Relaxed structures: amorphous SiO2/HfO2 with an oxide layer of 75% Ta and 25% W

Each slab has the added oxide between SiO2 below and HfO2 above. Learned potentials melted, quenched and relaxed it. DFT then relaxed only its middle, for up to 12 steps.

A slab (Hf24O117Si24Ta6W2), relaxed in r2SCAN:
173
Lattice="10.5 0 0 0 10.5 0 0 0 30" pbc="T T F"
O 4.412 6.795 5.181
O 7.144 5.593 5.282
O 6.762 8.245 5.32
O 9.366 8.758 5.329
O 7.743 0.365 5.515
O 1.712 7.989 5.511
O 1.966 5.513 5.717
Si 6.051 6.814 5.696
O 9.973 4.476 5.763
Si 2.872 6.86 5.902
Si 7.913 9.271 5.91
O 7.751 3.126 6.06
Si 8.308 4.665 6.086
Si 0.274 8.526 6.149
O 5.55 1.588 6.191
Si 7.18 1.645 6.39
Si 0.908 4.649 6.623
O 0.64 10.018 6.64
O 3.124 0.401 6.741
O 1.903 3.441 7.146
Si 4.538 0.977 7.309
O 5.881 6.712 7.308
O 10.245 7.582 7.349
O 8.402 5.485 7.483
O 3.268 7.054 7.479
Si 1.796 0.036 7.611
O 7.734 9.245 7.558
O 4.245 4.676 7.684
O 7.498 1.3 7.968
O 0.429 5.288 8.055
Si 4.544 6.226 8.066
Si 9.655 6.299 8.134
Si 3.195 3.532 8.158
O 5.365 10.351 8.159
O 4.045 2.17 8.266
O 1.057 1.199 8.506
Si 6.973 10.341 8.517
O 2.264 9.379 8.657
O 9.201 6.962 9.516
O 2.436 3.389 9.617
O 4.811 6.113 9.649
Si 1.784 1.908 9.856
O 7.075 9.992 10.045
Si 2.244 9.726 10.274
O 2.849 0.753 10.365
O 6.838 7.176 10.781
Si 8.462 7.22 10.916
Si 5.76 5.987 10.954
O 0.754 9.894 10.957
O 0.688 2.031 11.052
O 3.007 8.591 11.131
O 8.951 0.73 11.266
O 6.699 4.662 11.29
Si 7.869 10.056 11.437
Si 0.01 0.681 11.639
O 8.696 8.659 11.619
O 8.972 5.973 11.802
O 4.659 6.239 12.148
Si 7.944 4.88 12.389
O 6.839 10.416 12.607
O 1.705 6.649 12.726
Ta 3.477 7.584 12.701
O 8.845 3.662 13.016
O 4.801 8.857 13.165
O 0.01 0.58 13.274
O 7.13 5.649 13.571
Si 5.821 9.954 13.778
O 2.388 10.468 14.001
O 0.641 8.361 14.325
O 4.975 0.703 14.4
O 10.388 5.278 14.353
Si 9.502 3.896 14.55
W 1.435 6.369 14.59
O 3.078 7.323 14.595
W 0.647 10.071 14.723
O 5.043 3.96 14.938
O 2.443 4.831 14.871
O 6.752 9.305 14.927
Ta 6.527 5.065 15.261
O 8.126 4.029 15.402
O 10.387 2.914 15.498
Ta 3.447 0.601 15.564
O 9.449 10.029 15.618
Si 3.586 4.021 15.712
O 5.497 6.614 15.679
O 3.071 2.501 15.778
O 8.439 7.287 16.014
O 4.104 9.311 16.059
O 1.55 0.024 16.251
O 0.89 6.786 16.303
Ta 7.943 9.085 16.384
O 3.839 4.906 17.069
O 6.583 4.992 17.232
O 6.98 0.093 17.409
O 4.267 0.85 17.43
Ta 5.072 6.346 17.522
Hf 10.418 3.067 17.568
Hf 9.713 6.759 17.554
O 6.285 8.111 17.635
O 9.291 4.803 17.694
Ta 4.777 9.55 17.793
O 8.935 8.677 18.081
O 3.785 7.667 18.161
O 0.95 1.647 18.391
O 8.645 2.487 18.534
O 1.234 4.259 18.55
Hf 7.676 4.43 19.012
O 8.308 6.496 19.147
Hf 7.298 1.091 19.15
O 0.486 6.806 19.205
O 5.798 5.98 19.313
O 3.428 9.788 19.275
O 6.21 2.826 19.408
O 1.003 9.574 19.457
O 5.971 9.797 19.491
Hf 2.177 7.905 19.695
Hf 7.558 8.309 19.683
Hf 2.048 0.894 19.78
Si 2.033 4.444 19.935
O 3.027 5.781 20.009
O 8.488 10.279 20.112
O 2.99 3.12 20.161
O 8.648 4.601 20.725
Hf 9.898 6.12 20.897
Hf 4.891 2.645 20.984
Hf 4.795 6.309 21.02
Hf 10.201 9.616 20.994
O 3.617 8.038 21.133
O 8.925 7.952 21.123
Hf 4.717 9.785 21.066
O 3.639 0.954 21.165
O 1.012 4.724 21.209
O 6.163 7.926 21.322
O 0.853 0.804 21.363
O 6.173 1.017 21.354
O 0.972 7.941 21.443
O 5.6 4.484 21.476
O 4.957 2.716 23.09
O 10.211 2.715 23.066
O 4.957 6.215 23.089
O 10.21 6.213 23.066
O 4.956 9.714 23.09
O 10.21 9.714 23.066
O 2.239 2.708 23.276
O 7.484 2.717 23.274
O 2.238 6.21 23.273
O 7.484 6.215 23.274
O 2.239 9.71 23.276
O 7.482 9.716 23.276
Hf 1.125 0.959 23.554
Hf 6.369 0.966 23.571
Hf 1.125 4.459 23.551
Hf 6.369 4.465 23.572
Hf 1.124 7.96 23.552
Hf 6.369 7.964 23.572
Hf 3.704 2.708 24.673
Hf 8.961 2.714 24.654
Hf 3.704 6.209 24.671
Hf 8.961 6.213 24.654
Hf 3.705 9.709 24.673
Hf 8.96 9.713 24.654
O 5 0.963 25.046
O 10.252 0.964 25.022
O 5 4.463 25.047
O 10.255 4.461 25.022
O 5 7.96 25.047
O 10.254 7.964 25.021
O 2.556 0.959 25.094
O 7.813 0.967 25.089
O 2.557 4.459 25.089
O 7.815 4.466 25.09
O 2.557 7.958 25.09
O 7.815 7.964 25.088

A slab (Hf24O117Si24Ta6W2), relaxed in r2SCAN:
173
Lattice="10.5 0 0 0 10.5 0 0 0 30" pbc="T T F"
O 4.008 6.889 5.296
O 0.987 2.714 5.434
O 1.86 5.415 5.423
O 1.375 8.033 5.48
O 0.278 0.039 5.627
O 5.607 4.732 5.667
O 6.736 7.254 5.681
O 9.162 8.438 5.834
Si 2.464 6.873 5.893
O 5.872 1.86 6.017
Si 5.41 6.345 5.99
Si 0.933 4.253 6.056
Si 0.179 8.973 6.133
O 9.908 4.815 6.161
Si 1.073 1.298 6.286
O 6.916 9.828 6.28
O 2.594 0.757 6.507
Si 6.163 3.413 6.484
O 7.766 3.491 6.502
Si 7.649 8.38 6.472
Si 6.219 0.589 7.014
Si 8.824 4.387 7.302
O 2.664 7.051 7.513
O 1.383 4.031 7.585
O 5.21 6.527 7.589
O 4.829 0.07 7.71
O 0.377 8.959 7.732
O 0.527 1.597 7.816
Si 3.307 0.58 7.962
O 5.564 3.476 7.984
O 8.032 5.595 7.982
O 7.292 1.156 8.126
O 7.77 8.082 8.082
Si 3.836 6.4 8.44
O 9.531 3.603 8.542
O 3.392 2.081 8.585
Si 0.557 3.048 8.564
O 3.46 4.846 8.563
Si 4.21 3.451 8.848
O 2.446 10.055 8.924
Si 7.925 6.795 9.049
Si 1.124 9.154 9.138
Si 7.67 1.154 9.7
O 9.34 6.765 9.805
O 4.125 7.118 9.849
O 1.284 7.722 9.906
O 1.177 3.151 10.065
O 6.728 6.643 10.144
O 0.206 10.014 10.115
O 9.182 1.643 10.186
O 4.551 3.528 10.385
O 7.964 10.145 10.353
O 6.597 1.985 10.572
Si 0.135 6.917 10.744
Si 9.474 0.163 10.856
Si 5.331 6.951 10.932
O 0.699 5.484 11.234
Si 1.166 3.946 11.495
O 5.46 8.363 11.733
Si 4.317 4.133 11.835
O 4.881 5.682 11.887
O 10.119 7.806 11.987
O 2.697 4.012 12.128
Si 6.435 2.041 12.199
O 9.734 10.497 12.443
O 0.094 3.175 12.474
O 5.922 0.534 12.568
O 5.323 3.147 12.691
O 7.91 2.398 12.814
Si 6.057 9.434 12.803
O 7.599 9.096 13.076
Si 9.271 3.045 13.438
Ta 9.434 8.833 13.428
O 8.946 4.558 13.915
O 1.017 8.436 14.082
O 8.77 7.146 14.205
O 5.18 9.174 14.164
O 9.607 2.247 14.835
Ta 9.252 5.772 15.333
O 0.548 6.057 15.323
O 9.489 9.526 15.282
O 3.316 1.777 15.352
O 3.157 6.415 15.399
W 1.793 7.719 15.491
O 3.1 8.956 15.877
Ta 5.106 9.291 16.02
O 7.008 9.55 16.17
O 5.771 2.735 16.342
O 5.951 5.143 16.328
O 8.592 4.313 16.619
Ta 9.825 2.38 16.717
O 8.637 7.219 16.746
W 4.09 2.22 16.796
Ta 4.339 5.761 16.788
O 5.276 7.64 16.892
Ta 8.716 9.012 16.892
O 0.273 0.816 17.015
O 0.623 3.71 16.972
O 3.575 4.043 17.023
O 0.833 7.972 16.955
O 4.916 0.394 17.056
Hf 6.983 3.844 17.73
O 8.161 2.028 17.787
O 2.837 1.794 18.286
O 2.059 5.964 18.619
O 7.388 9.216 18.593
O 9.885 9.276 18.556
O 7.169 5.809 18.674
O 4.614 6.024 18.671
O 5.364 2.367 18.799
O 2.03 9.328 18.825
Hf 1.092 0.601 18.94
Hf 0.805 4.345 18.877
O 10.02 5.933 18.857
Hf 6.076 0.451 18.992
O 10.475 2.401 18.971
O 4.892 9.269 18.976
Hf 6.104 7.503 19.093
Hf 0.916 7.607 19.087
O 7.732 3.77 19.779
O 2.357 3.924 20.123
Hf 3.766 2.397 20.216
Hf 8.568 5.681 20.198
O 7.661 0.646 20.256
Hf 8.94 2.268 20.266
Hf 3.46 5.745 20.306
Hf 8.753 9.293 20.279
Hf 3.422 9.351 20.339
O 2.441 0.704 20.509
O 7.626 7.543 20.484
O 10.207 0.451 20.632
O 2.375 7.548 20.555
O 4.959 0.599 20.698
O 10.08 4.139 20.729
O 10.182 7.766 20.718
O 4.775 4.135 20.794
O 4.913 7.45 20.754
O 3.734 2.327 22.387
O 8.984 2.33 22.376
O 3.733 5.826 22.387
O 8.988 5.832 22.373
O 3.73 9.334 22.387
O 8.984 9.341 22.373
O 1.016 2.331 22.578
O 6.262 2.328 22.581
O 1.016 5.829 22.575
O 6.262 5.831 22.573
O 1.013 9.333 22.58
O 6.259 9.331 22.574
Hf 5.145 0.58 22.87
Hf 10.399 0.583 22.86
Hf 5.148 4.079 22.867
Hf 10.401 4.079 22.858
Hf 5.147 7.58 22.868
Hf 10.403 7.58 22.856
Hf 2.485 2.328 23.973
Hf 7.739 2.329 23.963
Hf 2.484 5.826 23.971
Hf 7.738 5.831 23.958
Hf 2.483 9.33 23.974
Hf 7.737 9.332 23.959
O 3.781 0.579 24.349
O 9.033 0.583 24.336
O 3.782 4.076 24.343
O 9.032 4.082 24.329
O 3.782 7.579 24.343
O 9.035 7.583 24.326
O 1.338 0.581 24.394
O 6.591 0.578 24.392
O 1.337 4.08 24.394
O 6.592 4.084 24.389
O 1.34 7.578 24.389
O 6.593 7.582 24.387

A slab (Hf24O117Si24Ta6W2), relaxed in r2SCAN:
173
Lattice="10.5 0 0 0 10.5 0 0 0 30" pbc="T T F"
O 7.545 0.778 5.194
O 10.329 0.141 5.31
O 1.851 8.677 5.422
O 4.796 1.503 5.538
O 2.401 5.958 5.64
O 2.276 0.732 5.688
O 6.737 3.185 5.706
Si 8.825 0.057 5.922
O 4.416 7.71 5.923
O 8.548 8.969 5.917
Si 6.364 1.635 5.951
Si 1.202 10.078 6.015
O 6.147 5.694 6.118
Si 2.773 7.508 6.075
O 2.776 3.269 6.198
Si 3.366 1.736 6.305
Si 2.027 4.667 6.607
O 0.393 4.509 6.654
Si 6.69 4.343 6.818
O 9.346 6.672 6.858
Si 5.548 6.995 6.879
Si 8.456 7.984 7.183
O 8.212 4.478 7.361
O 6.854 7.806 7.391
O 8.913 0.657 7.454
O 6.475 1.238 7.533
Si 9.656 5.201 7.469
O 0.888 9.844 7.606
O 2.497 7.604 7.675
O 3.584 1.217 7.82
O 5.593 3.934 7.96
O 2.55 5.073 8.096
O 4.798 6.534 8.239
Si 7.773 1.135 8.517
O 9.142 8.653 8.488
Si 3.217 6.475 8.585
Si 0.05 9.358 8.908
O 10.115 5.268 9.017
O 8.291 2.519 9.184
Si 3.924 1.13 9.4
Si 5.391 3.703 9.552
O 5.181 2.107 9.748
O 7.41 0.2 9.783
O 0.893 8.294 9.806
O 4.374 10.13 9.857
O 10.26 0.077 9.954
O 2.858 6.527 10.131
O 4.071 4.287 10.237
O 6.718 4.319 10.261
O 2.684 1.558 10.389
Si 7.942 3.299 10.575
Si 10.446 4.999 10.58
O 1.456 4.424 10.893
Si 2.926 5.119 10.972
O 9.29 3.996 11.129
Si 0.665 7.804 11.35
Si 7.3 0.623 11.363
O 10.375 6.4 11.367
Si 4.605 9.732 11.431
O 7.266 2.235 11.586
Si 10.148 10.443 11.583
O 4.556 8.133 11.662
Si 2.422 1.194 11.972
O 6.011 10.363 11.951
O 8.685 0.302 12.117
O 10.257 8.915 12.054
O 0.829 0.868 12.22
O 1.983 7.788 12.258
O 3.366 10.388 12.26
O 3.471 5.673 12.399
Si 3.48 7.311 12.572
O 2.821 2.299 13.064
O 3.824 7.663 14.099
O 5.458 2.351 14.572
O 8.809 1.908 14.681
O 7.165 8.909 14.928
Hf 3.516 2.398 14.955
O 10.492 7.572 15.004
O 0.611 10.313 15.252
Ta 10.478 1.571 15.409
O 1.314 2.937 15.421
Hf 7.028 2.223 15.642
O 5.14 5.841 15.758
O 7.618 4.208 15.899
Ta 3.762 7.21 15.921
O 2.32 6.031 15.975
O 3.362 0.852 16.066
W 0.335 8.65 16.247
O 3.546 3.744 16.489
O 2.355 8.692 16.482
Ta 7.185 8.889 16.638
O 10.163 4.976 16.746
O 5.039 8.793 16.744
O 7.068 0.491 16.786
O 7.954 6.934 16.779
O 9.214 9.279 16.835
Hf 1.612 4.393 17
O 10.051 1.613 17.14
W 8.398 5.189 17.225
Ta 5.16 4.711 17.321
O 5.977 2.797 17.387
Hf 3.524 10.066 17.544
O 4.086 6.54 17.798
O 0.419 7.547 17.783
O 6.676 5.304 18.171
O 8.545 3.608 18.417
O 1.469 3.002 18.552
O 1.602 0.08 18.718
Hf 6.724 1.298 18.716
O 4.943 0.379 18.863
O 1.693 5.459 18.915
Hf 0.119 1.532 19.113
O 4.342 4.655 19.08
O 8.975 5.903 19.097
O 7.091 9.192 19.063
O 8.666 0.843 19.245
O 3.44 8.731 19.171
Ta 0.16 6.729 19.504
Ta 3.576 6.705 19.631
O 6.687 2.72 20.167
O 9.97 8.312 20.239
Hf 8.51 4.243 20.381
O 5.091 7.406 20.424
O 1.849 7.466 20.382
Hf 5.133 9.432 20.43
Hf 8.517 9.728 20.417
O 10.338 2.95 20.54
Hf 1.719 3.926 20.498
Hf 1.711 9.505 20.492
Hf 5.083 3.767 20.724
O 3.321 2.817 20.795
O 0.025 0.206 20.9
O 10.437 5.435 21.02
O 6.751 0.081 21.079
O 6.834 5.122 21.073
O 3.3 5.414 21.103
O 3.393 10.364 21.105
O 1.599 4.149 22.7
O 5.101 4.149 22.698
O 8.603 4.151 22.696
O 1.593 9.401 22.693
O 5.102 9.399 22.693
O 8.612 9.401 22.693
O 1.6 1.428 22.887
O 5.101 1.424 22.889
O 8.603 1.427 22.884
O 1.598 6.675 22.889
O 5.099 6.674 22.89
O 8.6 6.677 22.885
Hf 3.348 0.313 23.176
Hf 6.853 0.312 23.174
Hf 10.351 0.309 23.178
Hf 3.347 5.56 23.183
Hf 6.851 5.561 23.18
Hf 10.348 5.558 23.18
Hf 1.6 2.894 24.282
Hf 5.101 2.896 24.279
Hf 8.603 2.894 24.278
Hf 1.597 8.148 24.277
Hf 5.1 8.147 24.276
Hf 8.602 8.147 24.276
O 3.346 9.44 24.644
O 6.853 9.439 24.644
O 3.35 1.748 24.703
O 6.852 1.747 24.702
O 10.35 1.744 24.705
O 3.35 4.189 24.655
O 6.852 4.189 24.651
O 10.346 4.186 24.654
O 3.349 7 24.705
O 6.851 6.999 24.703
O 10.347 6.995 24.705
O 10.351 9.438 24.655

A slab (Hf24O117Si24Ta6W2), relaxed in r2SCAN:
173
Lattice="10.5 0 0 0 10.5 0 0 0 30" pbc="T T F"
O 3.939 5.173 5.294
O 6.318 6.711 5.272
O 1.421 1.264 5.526
O 8.316 8.392 5.45
O 9.181 1.003 5.592
O 1.202 4.577 5.59
O 3.978 0.631 5.726
O 0.269 9.429 5.726
O 8.992 4.563 5.788
O 10.44 6.802 5.798
O 5.67 9.144 5.758
O 6.534 1.057 5.95
Si 5.37 5.598 5.963
Si 6.825 8.054 6.033
Si 0.126 0.5 6.109
O 6.305 4.277 6.12
Si 2.709 4.539 6.182
Si 9.786 8.22 6.156
Si 10.389 5.257 6.271
Si 5.329 0.082 6.401
Si 2.78 1.459 6.395
O 3.137 3.019 6.479
Si 7.97 1.132 6.673
Si 7.769 4.099 6.778
O 8.038 2.604 7.308
O 4.993 6.322 7.364
O 2.613 5.385 7.566
O 0.086 0.824 7.721
O 7.034 8.044 7.662
O 9.595 8.329 7.772
O 8.042 10.459 7.785
O 2.591 0.856 7.896
O 10.423 5.112 7.905
O 5.168 0.045 8.024
O 7.86 4.992 8.128
Si 3.793 6.082 8.407
Si 8.206 8.943 8.35
Si 1.27 0.757 8.822
Si 9.235 4.966 8.997
O 3.228 7.395 9.198
Si 4.919 0.352 9.601
O 4.474 5.154 9.594
O 1.268 2.091 9.7
O 1.143 9.937 9.687
O 9.529 3.695 9.961
O 9.081 6.222 9.998
O 8.272 8.988 9.965
O 3.818 1.458 10.129
O 6.323 0.855 10.211
O 4.421 9.47 10.276
Si 3.514 8.184 10.597
O 6.056 3.356 10.747
Si 2.46 2.044 10.781
Si 5.427 4.832 10.87
O 6.633 5.912 11.054
O 2.633 3.557 11.262
Si 1.169 9.845 11.303
Si 6.643 1.971 11.362
Si 8.223 6.073 11.374
O 2.2 8.621 11.495
O 8.232 2.158 11.589
Si 9.34 3.35 11.565
Si 8.636 8.983 11.555
O 4.282 7.247 11.653
O 1.837 0.819 11.809
O 10.168 9.568 11.829
O 8.548 7.458 12.14
O 8.712 4.752 12.177
O 4.606 4.787 12.305
O 0.119 2.9 12.427
O 7.523 9.795 12.372
Si 3.126 4.173 12.7
O 5.971 1.492 12.762
O 2.449 5.542 13.309
Ta 4.292 7.067 13.568
O 2.906 2.933 13.669
Hf 1.193 1.8 13.827
Ta 6.317 10.334 13.772
O 5.343 8.589 13.859
O 1.967 10.446 14.252
O 2.864 7.729 14.534
O 9.899 1.288 14.665
O 9.847 5.487 14.717
O 5.006 5.752 14.69
Hf 1.307 6.207 14.966
O 7.45 10.421 15.049
O 5.03 0.903 15.362
O 1.331 2.445 15.744
O 0.773 7.898 15.813
Ta 2 9.353 15.769
O 7.129 5.43 15.885
W 8.858 5.147 16.177
O 3.948 3.582 16.398
O 1.553 5.049 16.422
Ta 10.14 1.385 16.501
Ta 5.213 5.04 16.505
O 6.279 3.156 16.702
O 9.118 3.438 16.728
O 0.976 0.029 16.781
W 5.02 1.885 16.82
O 3.456 9.416 16.924
O 3.964 6.342 16.99
O 8.979 0.173 17.233
O 9.213 6.549 17.168
Hf 2.04 3.348 17.42
O 3.369 1.649 17.768
O 0.389 2.399 18.167
O 5.726 0.955 18.272
O 5.467 5.098 18.488
O 8.005 4.948 18.829
O 10.43 5.148 18.847
O 7.759 8.226 18.79
O 10.248 8.258 18.84
Hf 3.957 10.153 18.798
O 4.81 8.282 18.933
Hf 3.894 6.4 19.023
O 2.681 4.507 19.08
Hf 8.916 9.959 19.126
O 8.324 1.477 19.218
Hf 9.247 3.286 19.248
Ta 9.016 6.674 19.239
O 2.3 9.845 19.655
O 2.256 6.883 20.082
Hf 6.47 4.785 20.336
Hf 1.191 5.053 20.349
Hf 6.334 8.357 20.316
Hf 6.588 1.496 20.38
Hf 1.037 8.572 20.354
O 7.439 10.055 20.51
O 7.624 6.637 20.617
O 4.995 10.282 20.64
O 5.24 3.118 20.679
O 7.737 3.258 20.704
O 5.06 6.49 20.742
O 10.171 10.028 20.734
O 10.489 3.405 20.767
O 10.267 6.669 20.806
O 1.002 1.416 22.437
O 6.253 1.417 22.439
O 1.003 4.926 22.434
O 6.253 4.922 22.438
O 1.005 8.424 22.436
O 6.254 8.423 22.438
O 3.726 1.427 22.632
O 8.975 1.427 22.632
O 3.726 4.926 22.633
O 8.974 4.926 22.631
O 3.726 8.425 22.631
O 8.977 8.425 22.632
Hf 4.84 3.176 22.925
Hf 10.089 3.178 22.921
Hf 4.841 6.677 22.922
Hf 10.091 6.676 22.919
Hf 4.841 10.176 22.921
Hf 10.091 10.176 22.919
Hf 2.255 1.423 24.021
Hf 7.505 1.423 24.023
Hf 2.254 4.925 24.021
Hf 7.506 4.925 24.023
Hf 2.255 8.424 24.021
Hf 7.507 8.424 24.022
O 0.962 3.177 24.39
O 3.403 3.175 24.449
O 6.212 3.175 24.396
O 8.653 3.177 24.448
O 0.962 6.677 24.393
O 3.403 6.675 24.446
O 6.212 6.679 24.394
O 8.654 6.674 24.447
O 0.962 10.176 24.393
O 3.402 10.175 24.445
O 6.213 10.176 24.394
O 8.654 10.175 24.445

A slab (Hf24O117Si24Ta6W2), relaxed in r2SCAN:
173
Lattice="10.5 0 0 0 10.5 0 0 0 30" pbc="T T F"
O 1.486 5.811 5.112
O 1.448 0.438 5.406
O 2.027 2.975 5.368
O 0.643 8.482 5.469
O 9.312 0.175 5.787
O 3.98 1.221 5.784
Si 1.259 4.335 5.826
O 6.756 0.891 5.949
O 10.128 4.132 5.865
Si 1.515 7.2 6.021
O 5.111 9.277 6.03
Si 0.287 9.986 6.028
Si 2.407 1.551 6.102
O 3.102 7.544 6.235
Si 5.26 0.381 6.354
Si 8.188 0.898 6.761
Si 4.492 8.036 6.913
O 7.865 5.227 7.042
O 8.543 2.497 7.088
Si 9.067 4.085 7.121
O 5.612 6.841 7.109
O 1.867 4.511 7.329
O 0.76 6.857 7.428
O 2.063 1.444 7.732
O 0.387 9.993 7.651
Si 6.961 6.324 7.907
O 5.217 0.581 7.955
O 8.077 10.421 8.106
Si 0.943 5.465 8.249
O 7.754 7.709 8.34
O 10.018 4.666 8.372
O 4.125 8.691 8.37
Si 0.948 0.635 8.653
O 10.365 1.826 8.973
Si 7.746 9.169 9.085
Si 4.861 9.972 9.063
O 6.638 5.36 9.167
O 1.61 5.684 9.698
O 6.263 9.415 9.666
O 1.268 10.429 10.039
O 8.371 3.262 10.103
Si 9.853 2.612 10.302
O 8.781 9.181 10.337
Si 7.253 4.464 10.371
O 4.053 10.43 10.415
O 0.381 3.707 10.835
O 5.973 3.723 10.979
Si 1.051 5.135 11.124
O 7.898 5.565 11.344
Si 0.76 0.367 11.527
O 10.064 1.449 11.452
O 10.419 6.194 11.564
Si 3.429 10.176 11.888
O 2.58 8.749 12.035
Si 8.933 9.232 11.958
O 2.189 0.732 12.215
O 2.151 4.919 12.261
Si 8.992 6.247 12.298
O 0.046 9.569 12.261
Si 5.623 3.144 12.447
O 6.165 1.628 12.571
O 4.026 3.153 12.585
O 8.612 7.787 12.589
O 7.992 10.345 12.595
O 4.442 10.101 13.15
Si 2.93 4.039 13.384
Si 7.354 1.03 13.501
O 6.389 4.034 13.555
O 8.967 5.395 13.674
W 1.764 8.562 13.742
O 8.358 2.286 13.807
O 0.864 7.14 13.86
O 2.09 3.091 14.429
O 3.583 4.971 14.533
Ta 8.06 4.023 14.562
O 3.349 8.212 14.587
Si 4.589 9.342 14.613
O 5.988 8.518 14.723
O 1.174 9.924 14.761
O 6.831 0.459 14.92
O 9.12 9.7 15.09
O 9.425 3.683 15.821
Ta 7.452 9.214 15.776
O 4.305 10.291 15.87
O 6.964 4.681 16.013
Ta 2.809 3.941 16.073
O 0.186 7.832 16.349
O 7.994 7.418 16.369
O 4.388 2.64 16.522
Ta 0.048 10.185 16.474
O 1.255 4.847 16.563
O 10.28 1.48 16.849
O 4.147 5.065 17.029
Ta 5.705 4.006 17.197
Hf 5.119 0.837 17.358
O 6.648 2.248 17.399
O 1.866 2.678 17.448
Ta 10.475 3.495 17.37
O 6.544 9.707 17.382
W 9.483 7.27 17.487
O 1.539 9.71 17.501
O 9.608 5.527 17.644
O 9.146 9.438 17.612
O 9.114 3.348 18.828
O 3.753 0.942 18.908
O 6.192 4.177 19.01
O 0.554 7.473 19.002
O 0.864 4.204 19.16
O 8.436 7.652 19.162
O 6.208 0.708 19.29
O 3.211 7.575 19.284
Hf 7.575 9.562 19.342
O 8.705 0.736 19.418
O 3.383 4.197 19.449
Hf 1.869 9.218 19.413
Hf 7.372 2.388 19.496
O 1.187 0.661 19.559
Hf 2.144 2.441 19.566
Hf 2.064 5.858 19.633
O 5.847 9.143 20.439
Hf 4.72 0.674 20.745
Hf 9.882 4.163 20.746
O 5.764 6.079 20.746
Hf 10.118 0.67 20.836
Hf 4.878 4.324 20.794
Hf 9.745 7.496 20.777
Hf 4.608 7.637 20.81
O 5.856 2.503 20.934
O 0.492 9.221 20.887
O 0.613 2.518 21.022
O 0.635 5.901 21.014
O 3.312 9.525 21.105
O 3.329 2.209 21.216
O 8.533 2.548 21.236
O 8.638 5.795 21.233
O 8.511 9.348 21.198
O 3.266 5.91 21.28
O 4.457 0.644 22.886
O 9.703 0.653 22.874
O 4.46 4.146 22.884
O 9.705 4.151 22.878
O 4.461 7.639 22.889
O 9.708 7.648 22.878
O 1.93 0.639 23.07
O 7.176 0.654 23.078
O 1.93 4.138 23.072
O 7.178 4.156 23.083
O 1.934 7.638 23.077
O 7.179 7.651 23.081
Hf 3.046 2.391 23.363
Hf 8.292 2.403 23.363
Hf 3.048 5.887 23.367
Hf 8.294 5.902 23.367
Hf 3.046 9.39 23.368
Hf 8.291 9.403 23.361
Hf 0.456 0.641 24.458
Hf 5.708 0.649 24.471
Hf 0.458 4.139 24.461
Hf 5.707 4.149 24.473
Hf 0.459 7.639 24.462
Hf 5.709 7.646 24.476
O 4.413 2.398 24.84
O 9.664 2.399 24.834
O 4.41 5.89 24.849
O 9.662 5.897 24.84
O 4.41 9.396 24.847
O 9.661 9.403 24.832
O 1.606 2.388 24.885
O 6.856 2.4 24.893
O 1.603 5.886 24.886
O 6.856 5.902 24.899
O 1.601 9.389 24.885
O 6.853 9.4 24.89
